Relaxed structures: CsMnCl3

In CsMnCl3, every Cl atom was replaced by Br or I. Each began in the structure of CsMnCl3, and the atoms and the lattice relaxed within its symmetry.

CsMnCl3 (Pm-3m), spin-polarized, relaxed in HSE06 (VASP):
{"group": "Pm-3m", "cell": {"a": 5.133}, "sites": [["Cl", "3c", 0, 0.5, 0.5], ["Cs", "1a", 0, 0, 0], ["Mn", "1b", 0.5, 0.5, 0.5]]}

CsMnBr3 (Pm-3m), spin-polarized, relaxed in PBEsol (GPAW):
{"group": "Pm-3m", "cell": {"a": 5.29}, "sites": [["Br", "3c", 0, 0.5, 0.5], ["Cs", "1a", 0, 0, 0], ["Mn", "1b", 0.5, 0.5, 0.5]]}

CsMnBr3 (Pm-3m), spin-polarized, relaxed in r2SCAN (VASP):
{"group": "Pm-3m", "cell": {"a": 5.387}, "sites": [["Br", "3c", 0, 0.5, 0.5], ["Cs", "1a", 0, 0, 0], ["Mn", "1b", 0.5, 0.5, 0.5]]}

CsMnI3 (Pm-3m), spin-polarized, unstable to distortion according to a learned potential, relaxed in HSE06 (VASP):
{"group": "Pm-3m", "cell": {"a": 5.851}, "sites": [["Cs", "1a", 0, 0, 0], ["I", "3c", 0, 0.5, 0.5], ["Mn", "1b", 0.5, 0.5, 0.5]]}

CsMnI3 (Pm-3m), spin-polarized, unstable to distortion according to a learned potential, relaxed in PBEsol (GPAW):
{"group": "Pm-3m", "cell": {"a": 5.692}, "sites": [["Cs", "1a", 0, 0, 0], ["I", "3c", 0, 0.5, 0.5], ["Mn", "1b", 0.5, 0.5, 0.5]]}

CsMnI3 (Pm-3m), spin-polarized, unstable to distortion according to a learned potential, relaxed in r2SCAN (VASP):
{"group": "Pm-3m", "cell": {"a": 5.825}, "sites": [["Cs", "1a", 0, 0, 0], ["I", "3c", 0, 0.5, 0.5], ["Mn", "1b", 0.5, 0.5, 0.5]]}

CsMnBr3 (Pm-3m), held on the lattice of CsMnCl3, spin-polarized, relaxed in HSE06 (VASP):
{"group": "Pm-3m", "cell": {"a": 5.134}, "sites": [["Br", "3c", 0, 0.5, 0.5], ["Cs", "1a", 0, 0, 0], ["Mn", "1b", 0.5, 0.5, 0.5]]}

CsMnBr3 (Pm-3m), held on the lattice of CsMnCl3, spin-polarized, relaxed in PBEsol (GPAW):
{"group": "Pm-3m", "cell": {"a": 5.005}, "sites": [["Br", "3c", 0, 0.5, 0.5], ["Cs", "1a", 0, 0, 0], ["Mn", "1b", 0.5, 0.5, 0.5]]}

CsMnBr3 (Pm-3m), held on the lattice of CsMnCl3, spin-polarized, relaxed in r2SCAN (VASP):
{"group": "Pm-3m", "cell": {"a": 5.096}, "sites": [["Br", "3c", 0, 0.5, 0.5], ["Cs", "1a", 0, 0, 0], ["Mn", "1b", 0.5, 0.5, 0.5]]}
